Relaxed structures: K2CdGeSe4

Films of K2CdGeSe4 with (100) faces were cut to different thicknesses. Each has the bulk's composition, and bare surfaces. Indices refer to the conventional cell of the ordered crystal (I-42m). The in-plane lattice was held at the bulk's, and all atoms relaxed.

The (100) surface of K2CdGeSe4 (I-42m), 4.0 Å film, relaxed in HSE06:
8
Lattice="8.1256 0 0 0 6.8688 0 0 0 15.6503" pbc="T T F"
Se 2.666 1.495 6.592
Se 5.46 5.373 6.592
K 0 0 7.825
Ge 4.063 0 7.825
K 0 3.434 7.825
Cd 4.063 3.434 7.825
Se 5.46 1.495 9.059
Se 2.666 5.373 9.059

The (100) surface of K2CdGeSe4 (I-42m), 4.0 Å film, relaxed in PBEsol:
8
Lattice="7.9429 0 0 0 6.7799 0 0 0 15.6503" pbc="T T F"
Se 2.588 1.492 6.567
Se 5.355 5.288 6.567
K 0 0 7.825
Ge 3.971 0 7.825
K 0 3.39 7.825
Cd 3.971 3.39 7.825
Se 5.355 1.492 9.084
Se 2.588 5.288 9.084

The (100) surface of K2CdGeSe4 (I-42m), 4.0 Å film, relaxed in r2SCAN:
8
Lattice="8.0569 0 0 0 6.849 0 0 0 15.6503" pbc="T T F"
Se 2.636 1.493 6.58
Se 5.421 5.356 6.58
K 0 0 7.825
Ge 4.028 0 7.825
K 0 3.424 7.825
Cd 4.028 3.424 7.825
Se 5.421 1.493 9.071
Se 2.636 5.356 9.071

The (100) surface of K2CdGeSe4 (I-42m), 7.9 Å film, relaxed in HSE06:
16
Lattice="8.1256 0 0 0 6.8688 0 0 0 19.6218" pbc="T T F"
Se 2.648 1.444 6.392
Se 5.478 5.424 6.392
Cd 4.063 3.434 7.458
Ge 4.063 0 7.628
K 0 3.434 7.986
K 0 0 8.126
Se 5.354 1.53 8.941
Se 2.772 5.339 8.941
Se 1.291 1.905 10.68
Se 6.835 4.964 10.68
K 4.063 3.434 11.496
K 4.063 0 11.636
Ge 0 3.434 11.994
Cd 0 0 12.164
Se 6.711 1.99 13.23
Se 1.415 4.879 13.23

The (100) surface of K2CdGeSe4 (I-42m), 7.9 Å film, relaxed in PBEsol:
16
Lattice="7.9429 0 0 0 6.7799 0 0 0 19.6218" pbc="T T F"
Se 2.586 1.449 6.455
Se 5.357 5.331 6.455
Cd 3.971 3.39 7.601
Ge 3.971 0 7.727
K 0 3.39 7.942
K 0 0 8.091
Se 5.279 1.52 9.052
Se 2.664 5.26 9.052
Se 1.307 1.87 10.57
Se 6.636 4.909 10.57
K 3.971 3.39 11.531
K 3.971 0 11.68
Ge 0 3.39 11.895
Cd 0 0 12.021
Se 6.557 1.941 13.166
Se 1.386 4.839 13.166

The (100) surface of K2CdGeSe4 (I-42m), 7.9 Å film, relaxed in r2SCAN:
16
Lattice="8.0569 0 0 0 6.849 0 0 0 19.6218" pbc="T T F"
Se 2.623 1.442 6.42
Se 5.434 5.407 6.42
Cd 4.028 3.424 7.519
Ge 4.028 0 7.674
K 0 3.424 7.946
K 0 0 8.114
Se 5.327 1.527 8.993
Se 2.73 5.322 8.993
Se 1.299 1.898 10.629
Se 6.758 4.951 10.629
K 4.028 3.424 11.508
K 4.028 0 11.676
Ge 0 3.424 11.948
Cd 0 0 12.103
Se 6.651 1.982 13.202
Se 1.406 4.867 13.202

The (100) surface of K2CdGeSe4 (I-42m), 11.9 Å film, relaxed in HSE06:
24
Lattice="8.1256 0 0 0 6.8688 0 0 0 23.5934" pbc="T T F"
Se 2.686 1.458 6.405
Se 5.44 5.411 6.405
Cd 4.063 3.434 7.567
Ge 4.063 0 7.674
K 0 3.434 7.808
K 0 0 7.943
Se 5.374 1.513 8.986
Se 2.752 5.356 8.986
Se 1.323 1.952 10.49
Se 6.803 4.917 10.49
Cd 0 0 11.797
K 4.063 0 11.797
Ge 0 3.434 11.797
K 4.063 3.434 11.797
Se 6.803 1.952 13.103
Se 1.323 4.917 13.103
Se 2.752 1.513 14.607
Se 5.374 5.356 14.607
K 0 0 15.65
K 0 3.434 15.785
Ge 4.063 0 15.92
Cd 4.063 3.434 16.027
Se 5.44 1.458 17.188
Se 2.686 5.411 17.188

The (100) surface of K2CdGeSe4 (I-42m), 11.9 Å film, relaxed in PBEsol:
24
Lattice="7.9429 0 0 0 6.7799 0 0 0 23.5934" pbc="T T F"
Se 2.616 1.459 6.499
Se 5.327 5.321 6.499
Cd 3.971 3.39 7.71
Ge 3.971 0 7.794
K 0 3.39 7.851
K 0 0 8.01
Se 5.297 1.51 9.115
Se 2.646 5.27 9.115
Se 1.328 1.91 10.474
Se 6.615 4.87 10.474
Cd 0 0 11.797
K 3.971 0 11.797
Ge 0 3.39 11.797
K 3.971 3.39 11.797
Se 6.615 1.91 13.119
Se 1.328 4.87 13.119
Se 2.646 1.51 14.479
Se 5.297 5.27 14.479
K 0 0 15.584
K 0 3.39 15.742
Ge 3.971 0 15.799
Cd 3.971 3.39 15.883
Se 5.327 1.459 17.094
Se 2.616 5.321 17.094

The (100) surface of K2CdGeSe4 (I-42m), 11.9 Å film, relaxed in r2SCAN:
24
Lattice="8.0569 0 0 0 6.849 0 0 0 23.5934" pbc="T T F"
Se 2.658 1.455 6.441
Se 5.399 5.394 6.441
Cd 4.028 3.424 7.625
Ge 4.028 0 7.723
K 0 3.424 7.805
K 0 0 7.979
Se 5.346 1.513 9.041
Se 2.711 5.336 9.041
Se 1.326 1.944 10.482
Se 6.731 4.905 10.482
Cd 0 0 11.797
K 4.028 0 11.797
Ge 0 3.424 11.797
K 4.028 3.424 11.797
Se 6.731 1.944 13.112
Se 1.326 4.905 13.112
Se 2.711 1.513 14.553
Se 5.346 5.336 14.553
K 0 0 15.615
K 0 3.424 15.788
Ge 4.028 0 15.871
Cd 4.028 3.424 15.968
Se 5.399 1.455 17.152
Se 2.658 5.394 17.152
